Relaxed structures from a DFT study of these cases:
- Mg (P63/mmc)
- pseudomorphic Mg on Nb(100)

They can include metastable forms and reference structures, such as a clean host or a free molecule. Learned potentials proposed many of the starting structures, and made any amorphous part.

Whole layers (MgNb10), relaxed in r2SCAN+rVV10 with the first 2 atoms held:
11
Lattice="3.2937 0 0 0 3.2937 0 0 0 36.8" pbc="T T F"
Nb 0 0 2
Nb 1.647 1.647 3.647
Nb 0 0 5.25
Nb 1.647 1.647 6.946
Nb 0.002 0.002 8.584
Nb 1.65 1.65 10.24
Nb 0.004 0.004 11.861
Nb 1.652 1.652 13.563
Nb 0.006 0.006 15.185
Nb 1.653 1.653 16.691
Mg 0.006 0.006 18.582

Whole layers (MgNb10), relaxed in PBEsol with the first 2 atoms held:
11
Lattice="3.2714 0 0 0 3.2714 0 0 0 36.5509" pbc="T T F"
Nb 0 0 1.986
Nb 1.636 1.636 3.622
Nb 0 0 5.215
Nb 1.636 1.636 6.899
Nb 0.002 0.002 8.521
Nb 1.638 1.638 10.172
Nb 0.003 0.003 11.777
Nb 1.64 1.64 13.463
Nb 0.004 0.004 15.078
Nb 1.64 1.64 16.57
Mg 0.005 0.005 18.451

Whole layers (MgNb10), relaxed in rev-vdW-DF2 with the first 2 atoms held:
11
Lattice="3.2925 0 0 0 3.2925 0 0 0 36.7867" pbc="T T F"
Nb 0 0 1.999
Nb 1.646 1.646 3.646
Nb 0 0 5.251
Nb 1.647 1.647 6.944
Nb 0.001 0.001 8.576
Nb 1.648 1.648 10.239
Nb 0.002 0.002 11.854
Nb 1.649 1.649 13.549
Nb 0.003 0.003 15.176
Nb 1.649 1.649 16.68
Mg 0.003 0.003 18.57

Whole layers (MgNb10), relaxed in RPBE with the first 2 atoms held:
11
Lattice="3.3291 0 0 0 3.3291 0 0 0 37.1956" pbc="T T F"
Nb 0 0 2.022
Nb 1.665 1.665 3.686
Nb 0 0 5.306
Nb 1.665 1.665 7.018
Nb 0 0 8.669
Nb 1.665 1.665 10.347
Nb 0.001 0.001 11.982
Nb 1.666 1.666 13.697
Nb 0.002 0.002 15.341
Nb 1.666 1.666 16.856
Mg 0.002 0.002 18.775

Whole layers (Mg2Nb10), relaxed in PBEsol with the first 2 atoms held:
12
Lattice="3.2714 0 0 0 3.2714 0 0 0 36.5509" pbc="T T F"
Nb 0 0 1.986
Nb 1.636 1.636 3.622
Nb 0 0 5.214
Nb 1.636 1.636 6.898
Nb 0.001 0.001 8.523
Nb 1.639 1.639 10.165
Nb 0.004 0.004 11.777
Nb 1.641 1.641 13.456
Nb 0.006 0.006 15.077
Nb 1.642 1.642 16.555
Mg 0.006 0.006 18.439
Mg 1.642 1.642 20.469

Whole layers (Mg2Nb10), relaxed in rev-vdW-DF2 with the first 2 atoms held:
12
Lattice="3.2925 0 0 0 3.2925 0 0 0 36.7867" pbc="T T F"
Nb 0 0 1.999
Nb 1.646 1.646 3.646
Nb 0 0 5.251
Nb 1.647 1.647 6.944
Nb 0.001 0.001 8.577
Nb 1.648 1.648 10.231
Nb 0.003 0.003 11.853
Nb 1.65 1.65 13.542
Nb 0.004 0.004 15.174
Nb 1.651 1.651 16.663
Mg 0.003 0.003 18.552
Mg 1.65 1.65 20.597

Whole layers (Mg2Nb10), relaxed in RPBE with the first 2 atoms held:
12
Lattice="3.3291 0 0 0 3.3291 0 0 0 37.1956" pbc="T T F"
Nb 0 0 2.022
Nb 1.665 1.665 3.686
Nb 0 0 5.305
Nb 1.665 1.665 7.018
Nb 0.002 0.002 8.672
Nb 1.667 1.667 10.341
Nb 0.003 0.003 11.982
Nb 1.668 1.668 13.692
Nb 0.004 0.004 15.343
Nb 1.669 1.669 16.84
Mg 0.005 0.005 18.769
Mg 1.669 1.669 20.832

Whole layers (Mg2Nb10), relaxed in r2SCAN+rVV10 with the first 2 atoms held:
12
Lattice="3.2937 0 0 0 3.2937 0 0 0 36.8" pbc="T T F"
Nb 0 0 2
Nb 1.647 1.647 3.647
Nb 3.293 0.002 5.249
Nb 1.644 1.654 6.946
Nb 3.289 0.013 8.586
Nb 1.641 1.662 10.234
Nb 3.288 0.015 11.861
Nb 1.642 1.661 13.557
Nb 3.29 0.013 15.184
Nb 1.644 1.659 16.673
Mg 3.291 0.013 18.562
Mg 1.645 1.659 20.547

Whole layers (Mg2Nb10), relaxed in r2SCAN+rVV10 with the first 2 atoms held:
12
Lattice="3.2937 0 0 0 3.2937 0 0 0 36.8" pbc="T T F"
Nb 0 0 2
Nb 1.647 1.647 3.647
Nb 3.291 0 5.249
Nb 1.638 1.647 6.946
Nb 3.276 0 8.582
Nb 1.622 1.647 10.238
Nb 3.261 0 11.861
Nb 1.608 1.647 13.551
Nb 3.252 0 15.178
Nb 1.603 1.647 16.656
Mg 3.25 1.647 19.247
Mg 1.603 1.647 21.881

Whole layers (Mg3Nb10), relaxed in PBEsol with the first 2 atoms held:
13
Lattice="3.2714 0 0 0 3.2714 0 0 0 36.5509" pbc="T T F"
Nb 0 0 1.986
Nb 1.636 1.636 3.622
Nb 3.27 3.27 5.215
Nb 1.634 1.634 6.899
Nb 3.27 3.27 8.522
Nb 1.634 1.634 10.168
Nb 3.27 3.27 11.778
Nb 1.635 1.635 13.458
Nb 3.27 3.27 15.078
Nb 1.635 1.635 16.554
Mg 0 0 18.434
Mg 1.636 1.636 20.463
Mg 0 0 22.553

Whole layers (Mg3Nb10), relaxed in rev-vdW-DF2 with the first 2 atoms held:
13
Lattice="3.2925 0 0 0 3.2925 0 0 0 36.7867" pbc="T T F"
Nb 0 0 1.999
Nb 1.646 1.646 3.646
Nb 3.292 3.292 5.252
Nb 1.646 1.646 6.945
Nb 3.292 3.292 8.576
Nb 1.646 1.646 10.235
Nb 0 0 11.854
Nb 1.647 1.647 13.543
Nb 0.001 0.001 15.176
Nb 1.648 1.648 16.662
Mg 0.002 0.002 18.549
Mg 1.648 1.648 20.582
Mg 0.002 0.002 22.688

Whole layers (Mg3Nb10), relaxed in RPBE with the first 2 atoms held:
13
Lattice="3.3291 0 0 0 3.3291 0 0 0 37.1956" pbc="T T F"
Nb 0 0 2.022
Nb 1.665 1.665 3.686
Nb 0 0 5.306
Nb 1.665 1.665 7.018
Nb 0.001 0.001 8.67
Nb 1.666 1.666 10.343
Nb 0.002 0.002 11.981
Nb 1.667 1.667 13.691
Nb 0.003 0.003 15.342
Nb 1.668 1.668 16.835
Mg 0.004 0.004 18.76
Mg 1.668 1.668 20.828
Mg 0.004 0.004 22.952

Whole layers (Mg3Nb10), relaxed in r2SCAN+rVV10 with the first 2 atoms held:
13
Lattice="3.2937 0 0 0 3.2937 0 0 0 36.8" pbc="T T F"
Nb 0 0 2
Nb 1.647 1.647 3.647
Nb 0 3.293 5.25
Nb 1.648 1.645 6.946
Nb 0.003 3.291 8.584
Nb 1.652 1.643 10.236
Nb 0.009 3.289 11.859
Nb 1.658 1.641 13.555
Nb 0.013 3.288 15.182
Nb 1.662 1.64 16.667
Mg 0.015 3.287 18.548
Mg 1.662 1.64 20.531
Mg 0.015 3.286 22.596

Whole layers (Mg3Nb10), relaxed in r2SCAN+rVV10 with the first 2 atoms held:
13
Lattice="3.2937 0 0 0 3.2937 0 0 0 36.8" pbc="T T F"
Nb 0 0 2
Nb 1.647 1.647 3.647
Nb 3.292 0 5.249
Nb 1.639 1.647 6.945
Nb 3.277 0 8.581
Nb 1.623 1.647 10.237
Nb 3.263 0 11.86
Nb 1.611 1.647 13.551
Nb 3.255 0 15.179
Nb 1.606 1.647 16.655
Mg 3.253 1.647 19.253
Mg 1.607 1.647 21.882
Mg 3.254 1.647 24.507

Whole layers (MgNb10, net moment 1.6 μB), relaxed in r2SCAN+rVV10 with the first 2 atoms held:
11
Lattice="3.2937 0 0 0 3.2937 0 0 0 36.8" pbc="T T F"
Nb 0 0 2
Nb 1.647 1.647 3.647
Nb 0.001 0.001 5.239
Nb 1.65 1.65 6.949
Nb 0.004 0.004 8.584
Nb 1.652 1.652 10.201
Nb 0.005 0.005 11.901
Nb 1.652 1.652 13.533
Nb 0.005 0.005 15.04
Mg 1.652 1.652 16.845
Nb 0.005 0.005 18.571

Whole layers (MgNb10, net moment 1 μB), relaxed in PBEsol with the first 2 atoms held:
11
Lattice="3.2714 0 0 0 3.2714 0 0 0 36.5509" pbc="T T F"
Nb 0 0 1.986
Nb 1.636 1.636 3.622
Nb 0 0 5.204
Nb 1.637 1.637 6.904
Nb 0.002 0.002 8.529
Nb 1.638 1.638 10.138
Nb 0.002 0.002 11.824
Nb 1.638 1.638 13.439
Nb 0.002 0.002 14.947
Mg 1.638 1.638 16.752
Nb 0.002 0.002 18.459

Whole layers (MgNb10, net moment 0.9 μB), relaxed in rev-vdW-DF2 with the first 2 atoms held:
11
Lattice="3.2925 0 0 0 3.2925 0 0 0 36.7867" pbc="T T F"
Nb 0 0 1.999
Nb 1.646 1.646 3.646
Nb 0 0 5.241
Nb 1.647 1.647 6.949
Nb 0.001 0.001 8.585
Nb 1.648 1.648 10.205
Nb 0.002 0.002 11.898
Nb 1.648 1.648 13.526
Nb 0.002 0.002 15.047
Mg 1.648 1.648 16.847
Nb 0.001 0.001 18.552

Whole layers (MgNb10, net moment 1.4 μB), relaxed in RPBE with the first 2 atoms held:
11
Lattice="3.3291 0 0 0 3.3291 0 0 0 37.1956" pbc="T T F"
Nb 0 0 2.022
Nb 1.665 1.665 3.686
Nb 0 0 5.296
Nb 1.665 1.665 7.022
Nb 0 0 8.676
Nb 1.665 1.665 10.31
Nb 0.001 0.001 12.025
Nb 1.665 1.665 13.677
Nb 0.001 0.001 15.19
Mg 1.665 1.665 17.061
Nb 0.001 0.001 18.824
